Relaxed crystal structures

ZrGe2Si (Cmcm), relaxed in r2SCAN:
{"group": "Cmcm", "cell": {"a": 3.823, "b": 19.55, "c": 3.801}, "sites": [["Zr", "4c", 0, 0.4207, 0.25], ["Si", "4c", 0, 0.0384, 0.25], ["Ge", "4c", 0, 0.8132, 0.25], ["Ge", "4c", 0, 0.6869, 0.25]]}

Zr2GaSi2Sb (Cmcm), relaxed in r2SCAN:
{"group": "Cmcm", "cell": {"a": 3.776, "b": 32.349, "c": 3.734}, "sites": [["Zr", "4c", 0, 0.4546, 0.25], ["Zr", "4c", 0, 0.1816, 0.25], ["Si", "4c", 0, 0.0248, 0.25], ["Si", "4c", 0, 0.8853, 0.25], ["Ga", "4c", 0, 0.6143, 0.25], ["Sb", "4c", 0, 0.2803, 0.25]]}

ZrSnSi (P4/nmm), relaxed in r2SCAN:
{"group": "P4/nmm", "origin": 2, "cell": {"a": 3.67, "c": 9.157}, "sites": [["Si", "2a", 0.75, 0.25, 0], ["Zr", "2c", 0.25, 0.25, 0.2298], ["Sn", "2c", 0.25, 0.25, 0.5903]]}

ScZr3Si5Sb (Cmcm), relaxed in r2SCAN:
{"group": "Cmcm", "cell": {"a": 3.767, "b": 52.248, "c": 3.708}, "sites": [["Zr", "4c", 0, 0.4727, 0.25], ["Sc", "4c", 0, 0.0683, 0.25], ["Zr", "4c", 0, 0.8744, 0.25], ["Zr", "4c", 0, 0.7071, 0.25], ["Si", "4c", 0, 0.0153, 0.25], ["Si", "4c", 0, 0.4192, 0.25], ["Si", "4c", 0, 0.6099, 0.25], ["Si", "4c", 0, 0.167, 0.25], ["Si", "4c", 0, 0.333, 0.25], ["Sb", "4c", 0, 0.768, 0.25]]}

TiGeSi (Cmcm), relaxed in PBEsol:
{"group": "Cmcm", "cell": {"a": 3.562, "b": 13.837, "c": 3.603}, "sites": [["Ti", "4c", 0, 0.1073, 0.25], ["Si", "4c", 0, 0.75, 0.25], ["Ge", "4c", 0, 0.4349, 0.25]]}

Ti2GeSi3 (Pmma), relaxed in r2SCAN:
{"group": "Pmma", "cell": {"a": 3.585, "b": 3.549, "c": 13.825}, "sites": [["Ti", "2e", 0.25, 0, 0.1001], ["Ti", "2f", 0.25, 0.5, 0.6125], ["Si", "2f", 0.25, 0.5, 0.943], ["Si", "2f", 0.25, 0.5, 0.2441], ["Si", "2e", 0.25, 0, 0.7563], ["Ge", "2e", 0.25, 0, 0.4355]]}

ZrTiGeSi3 (Pmma), relaxed in r2SCAN:
{"group": "Pmma", "cell": {"a": 3.646, "b": 3.628, "c": 14.388}, "sites": [["Ti", "2e", 0.25, 0, 0.0946], ["Zr", "2f", 0.25, 0.5, 0.6193], ["Si", "2f", 0.25, 0.5, 0.9453], ["Si", "2f", 0.25, 0.5, 0.2322], ["Si", "2e", 0.25, 0, 0.7681], ["Ge", "2e", 0.25, 0, 0.4401]]}

HfGeSi (Cmcm), relaxed in PBEsol:
{"group": "Cmcm", "cell": {"a": 3.704, "b": 14.628, "c": 3.689}, "sites": [["Hf", "4c", 0, 0.1083, 0.25], ["Si", "4c", 0, 0.7498, 0.25], ["Ge", "4c", 0, 0.4384, 0.25]]}

ZrTi2GeSi5 (Cmcm), relaxed in r2SCAN:
{"group": "Cmcm", "cell": {"a": 3.592, "b": 42.325, "c": 3.62}, "sites": [["Zr", "4c", 0, 0.0411, 0.25], ["Ti", "4c", 0, 0.3613, 0.25], ["Ti", "4c", 0, 0.7034, 0.25], ["Ge", "4c", 0, 0.4798, 0.25], ["Si", "4c", 0, 0.1525, 0.25], ["Si", "4c", 0, 0.2501, 0.25], ["Si", "4c", 0, 0.5918, 0.25], ["Si", "4c", 0, 0.8104, 0.25], ["Si", "4c", 0, 0.9083, 0.25]]}

Ti2GeSi3 (Amm2), relaxed in r2SCAN:
{"group": "Amm2", "cell": {"a": 3.597, "b": 3.56, "c": 13.738}, "sites": [["Ti", "2a", 0, 0, 0.102], ["Ti", "2b", 0.5, 0, 0.8972], ["Si", "2a", 0, 0, 0.4431], ["Si", "2b", 0.5, 0, 0.556], ["Si", "2a", 0, 0, 0.7498], ["Ge", "2b", 0.5, 0, 0.2494]]}
